Relaxed structures: P63/mmc Ru2B3(10-10) on Pm-3m TmTl(110)

3 cells of Ru2B3(10-10) on 6 of TmTl(110), with [1-210] along [1-12]; the film is strained by +4.1% and +0.7% in the plane and −1.7% along its normal. The learned potential PET-MAD placed the film on the substrate, for up to three pairs of terminations. DFT then relaxed up to 6 Å on each side of the interface, with the rest of the substrate held and the rest of the film rigid, and the same atoms of each slab alone.

The interface (90 B, 60 Ru, 30 Tl and 30 Tm atoms), relaxed in r2SCAN+rVV10:
210
Lattice="7.4147 5.243 0 -7.4147 10.4859 0 0 0 38.4" pbc="T T F"
Tl 1.846 2.63 7.372
Tl -1.862 7.873 7.372
Tl 1.846 7.873 7.372
Tl 5.553 7.873 7.372
Tl -1.862 13.116 7.372
Tl 1.846 13.116 7.372
Tm -0.008 0.01 7.471
Tm -3.715 5.253 7.471
Tm -0.008 5.253 7.471
Tm 3.699 5.253 7.471
Tm -3.715 10.496 7.471
Tm -0.008 10.496 7.471
Tm -0.004 2.627 10.197
Tm 3.704 2.627 10.197
Tl -1.856 5.252 10.178
Tl 1.852 5.252 10.178
Tl 5.559 5.252 10.178
Tm -3.711 7.87 10.197
Tm -0.004 7.87 10.197
Tm 3.704 7.87 10.197
Tl -5.563 10.495 10.178
Tl -1.856 10.495 10.178
Tl 1.852 10.495 10.178
Tm -0.004 13.113 10.197
Tm 0 0 12.876
Tl -1.854 2.622 12.876
Tl 1.854 2.622 12.876
Tm -3.707 5.243 12.876
Tm 0 5.243 12.876
Tm 3.707 5.243 12.876
Tl -5.561 7.865 12.876
Tl -1.854 7.865 12.876
Tl 1.854 7.864 12.876
Tm -3.707 10.486 12.876
Tm 0 10.486 12.876
Tl -1.854 13.107 12.876
Tm 0.051 2.728 15.475
Tm 3.648 2.773 15.521
Tl -1.907 5.34 15.481
Tl 5.639 5.275 15.452
Tl 1.825 5.451 15.489
Tm 3.744 7.933 15.521
Tl 1.832 10.527 15.547
Tl -5.514 10.559 15.467
Tm -3.776 7.898 15.605
Tm -0.082 8.029 15.606
Tl -1.925 10.564 15.555
Tm 0.002 13.075 15.57
Tl -1.663 2.695 17.948
Tl 1.944 7.845 18.014
Tl 1.75 2.947 18.117
Tl -2.217 7.845 18.141
Tm -7.182 10.411 18.133
Tl -1.709 13.094 18.053
Tm -0.079 5.563 18.23
Tl 1.743 12.876 18.182
Tm 3.978 5.268 18.264
Tm -3.779 10.835 18.294
Tm 3.65 10.392 18.434
Tm -0.37 10.086 18.931
B -1.695 5.455 20.196
B 1.699 11.284 20.16
B -2.266 11.743 20.193
Ru 3.79 3.094 20.272
Ru -0.329 3.687 20.322
Ru 2.064 5.476 20.296
B 0.844 7.268 20.303
Ru 1.303 1.321 20.356
Ru 6.207 4.847 20.37
Ru 4.559 7.214 20.38
B -3.269 7.721 20.444
B -4.935 10.055 20.416
B 0.045 13.621 20.434
B 3.376 8.915 20.543
B 4.126 5.132 21.043
B 0.009 5.71 20.994
Ru -1.206 7.497 21.029
B -4.049 11.587 21.012
B -0.785 1.626 21.083
B 1.73 3.43 21.068
B -2.36 4.002 21.072
B 2.521 7.427 21.104
Ru -5.321 8.048 21.11
Ru 1.367 9.277 21.109
B -6.577 9.845 21.096
Ru -2.897 9.776 21.076
B -1.63 13.283 21.074
Ru -3.692 5.75 21.172
Ru -0.25 11.623 21.204
B -0.778 9.551 21.72
B -0.394 6.335 22.726
B -2.028 8.627 22.741
B -3.649 10.95 22.746
Ru 0.044 0.501 22.802
Ru 2.531 2.254 22.773
Ru -1.574 2.816 22.797
Ru 4.966 3.982 22.789
B -2.837 4.593 22.803
Ru 0.868 4.562 22.767
Ru 3.349 6.3 22.793
B -4.484 6.923 22.837
B 2.115 8.085 22.81
B -6.109 9.201 22.802
B 0.513 10.404 22.811
B -1.161 12.736 22.815
B 0.475 2.533 23.571
B 2.918 4.283 23.565
B -1.155 4.834 23.57
B 5.402 6.021 23.566
Ru -2.416 6.627 23.589
B 1.306 6.559 23.57
B 3.796 8.321 23.581
Ru 0.048 8.36 23.575
Ru -4.055 8.935 23.591
Ru 2.525 10.116 23.613
B -5.32 10.73 23.57
Ru -1.586 10.677 23.575
Ru 0.9 12.434 23.628
B -2.865 12.468 23.573
B -0.389 14.221 23.584
Ru 1.283 1.374 25.244
Ru 3.754 3.122 25.244
Ru -0.35 3.694 25.243
Ru 6.226 4.87 25.244
Ru 2.122 5.442 25.243
Ru 4.593 7.19 25.243
B -3.24 7.778 25.244
B -0.768 9.526 25.244
B 1.703 11.274 25.244
B -1.615 5.469 25.254
B 0.856 7.217 25.254
B 3.328 8.965 25.254
B -4.869 10.081 25.252
B -2.397 11.829 25.252
B 0.074 13.577 25.252
B -0.768 1.661 26.063
B 1.703 3.408 26.063
B -2.395 3.965 26.052
B 4.175 5.156 26.063
Ru -3.66 5.744 26.064
B 0.076 5.713 26.052
Ru -1.189 7.492 26.064
B 2.548 7.46 26.052
Ru -5.294 8.063 26.061
Ru 1.283 9.239 26.064
B -6.56 9.838 26.052
Ru -2.822 9.811 26.061
B -4.088 11.586 26.052
Ru -0.351 11.558 26.061
B -1.617 13.333 26.052
Ru 0.045 0.505 27.695
Ru 2.517 2.252 27.695
Ru -1.584 2.813 27.694
Ru 4.988 4 27.695
B -2.85 4.604 27.732
Ru 0.888 4.561 27.694
Ru 3.359 6.308 27.694
B -0.379 6.351 27.732
B -4.475 6.905 27.717
B 2.093 8.099 27.732
B -2.003 8.652 27.717
B -6.102 9.203 27.728
B 0.468 10.4 27.717
B -3.631 10.951 27.728
B -1.159 12.699 27.728
B 0.468 2.533 28.5
B 2.94 4.281 28.5
B -1.161 4.838 28.521
B 5.411 6.028 28.5
Ru -2.422 6.62 28.515
B 1.311 6.586 28.521
B 3.782 8.334 28.521
Ru 0.049 8.367 28.515
Ru -4.059 8.935 28.514
Ru 2.521 10.115 28.515
B -5.32 10.716 28.521
Ru -1.587 10.682 28.514
Ru 0.884 12.43 28.514
B -2.849 12.464 28.521
B -0.377 14.211 28.521
Ru 1.276 1.389 30.187
Ru 3.748 3.136 30.187
Ru -0.342 3.678 30.187
Ru 6.219 4.884 30.187
Ru 2.13 5.426 30.187
Ru 4.601 7.174 30.187
B -1.594 5.455 30.291
B 0.877 7.203 30.291
B -3.238 7.779 30.33
B 3.349 8.95 30.291
B -0.766 9.527 30.33
B -4.882 10.098 30.286
B 1.705 11.274 30.33
B -2.411 11.846 30.286
B 0.061 13.594 30.286
B -0.766 1.662 30.801
B 1.705 3.409 30.801
B -2.423 4.007 30.849
B 4.177 5.157 30.801
Ru -3.645 5.729 30.844
B 0.048 5.754 30.849
Ru -1.173 7.477 30.844
B 2.52 7.502 30.849
Ru -5.304 8.075 30.843
Ru 1.298 9.224 30.844
B -6.525 9.8 30.844
Ru -2.833 9.823 30.843
B -4.054 11.547 30.844
Ru -0.361 11.571 30.843
B -1.582 13.295 30.844

The strained slab of P63/mmc Ru2B3(10-10) alone (90 B and 60 Ru atoms), relaxed in r2SCAN+rVV10:
150
Lattice="7.4147 5.243 0 -7.4147 10.4859 0 0 0 24" pbc="T T F"
Ru 1.3 1.393 6.818
Ru 3.782 3.135 6.801
Ru -0.347 3.722 6.818
Ru 6.253 4.895 6.818
B -1.562 5.442 6.793
Ru 2.123 5.483 6.8
B 0.906 7.204 6.782
Ru 4.606 7.225 6.818
B 3.39 8.944 6.793
B -4.899 10.16 6.792
B -2.415 11.9 6.781
B 0.053 13.662 6.792
B -3.204 7.82 6.886
B 1.695 11.284 6.886
B -0.754 1.688 7.404
B 1.718 3.436 7.394
B -2.392 4.004 7.387
B 4.188 5.182 7.394
B 0.088 5.733 7.373
B 2.566 7.485 7.374
B -6.531 9.856 7.386
B -4.074 11.619 7.373
B -1.597 13.37 7.373
Ru -3.652 5.786 7.467
Ru -1.155 7.502 7.495
Ru -5.271 8.075 7.466
Ru 1.312 9.247 7.495
Ru -2.821 9.857 7.495
Ru -0.353 11.602 7.495
B -0.754 9.552 8.071
B -2.836 4.631 9.138
B -0.375 6.352 9.145
B 2.136 8.127 9.145
B -6.088 9.23 9.138
B -3.645 10.976 9.145
B -1.134 12.751 9.145
Ru 0.067 0.524 9.166
Ru 2.531 2.268 9.162
Ru -1.576 2.85 9.166
Ru 5.017 4.025 9.162
Ru 0.889 4.593 9.161
Ru 3.374 6.35 9.161
B -4.462 6.93 9.164
B -2.013 8.662 9.159
B 0.504 10.441 9.159
B 0.477 2.558 9.932
B 2.953 4.309 9.92
B -1.15 4.858 9.94
B 5.429 6.059 9.932
B 1.335 6.598 9.938
Ru 0.067 8.39 9.948
B 3.804 8.361 9.94
B -5.313 10.743 9.94
Ru -1.576 10.714 9.947
B -2.845 12.506 9.938
B -0.359 14.246 9.94
Ru -2.414 6.645 9.959
Ru -4.047 8.957 9.958
Ru 2.538 10.147 9.959
Ru 0.905 12.458 9.958
Ru 1.297 1.401 11.604
Ru 3.769 3.149 11.604
Ru -0.335 3.721 11.602
Ru 6.24 4.897 11.604
B -1.6 5.496 11.613
Ru 2.137 5.469 11.602
B 0.871 7.244 11.613
Ru 4.608 7.217 11.602
B -3.225 7.805 11.603
B 3.343 8.992 11.613
B -0.754 9.553 11.603
B -4.854 10.108 11.611
B 1.718 11.301 11.603
B -2.382 11.856 11.611
B 0.089 13.604 11.611
B -0.754 1.688 12.422
B 1.718 3.435 12.422
B -2.381 3.992 12.411
B 4.189 5.183 12.422
B 0.091 5.74 12.411
Ru -3.646 5.771 12.423
Ru -1.174 7.519 12.423
B 2.563 7.488 12.411
Ru -5.279 8.09 12.42
Ru 1.298 9.266 12.423
Ru -2.807 9.838 12.42
B -6.545 9.865 12.412
B -4.074 11.613 12.412
Ru -0.336 11.585 12.42
B -1.602 13.36 12.412
Ru 0.06 0.532 14.054
Ru 2.531 2.279 14.054
Ru -1.569 2.84 14.054
Ru 5.003 4.027 14.054
B -2.836 4.631 14.091
Ru 0.902 4.588 14.054
Ru 3.374 6.335 14.054
B -0.364 6.378 14.091
B -4.46 6.932 14.076
B 2.107 8.126 14.091
B -1.989 8.68 14.076
B -6.088 9.23 14.087
B 0.483 10.427 14.076
B -3.616 10.978 14.087
B -1.145 12.726 14.087
B 0.483 2.56 14.859
B 2.954 4.308 14.859
B -1.146 4.865 14.88
B 5.426 6.055 14.859
Ru -2.408 6.647 14.875
B 1.325 6.613 14.88
Ru 0.064 8.394 14.875
B 3.797 8.361 14.88
Ru -4.044 8.962 14.873
Ru 2.535 10.142 14.875
B -5.305 10.743 14.88
Ru -1.573 10.709 14.873
B -2.834 12.491 14.88
Ru 0.899 12.457 14.873
B -0.362 14.238 14.88
Ru 1.291 1.416 16.546
Ru 3.762 3.163 16.546
Ru -0.327 3.705 16.546
Ru 6.234 4.911 16.546
Ru 2.144 5.453 16.546
Ru 4.616 7.201 16.546
B -4.868 10.126 16.645
B -2.396 11.873 16.645
B 0.075 13.621 16.645
B -1.58 5.482 16.65
B 0.892 7.23 16.65
B -3.223 7.806 16.689
B 3.363 8.977 16.65
B -0.752 9.554 16.689
B 1.72 11.301 16.689
B -0.752 1.689 17.161
B 1.72 3.436 17.161
B -2.409 4.034 17.209
B 4.191 5.184 17.161
Ru -3.63 5.756 17.203
B 0.063 5.781 17.209
Ru -1.159 7.504 17.203
B 2.534 7.529 17.209
Ru -5.29 8.102 17.202
Ru 1.313 9.251 17.203
B -6.511 9.827 17.203
Ru -2.818 9.85 17.202
B -4.039 11.574 17.203
Ru -0.346 11.598 17.202
B -1.568 13.322 17.203
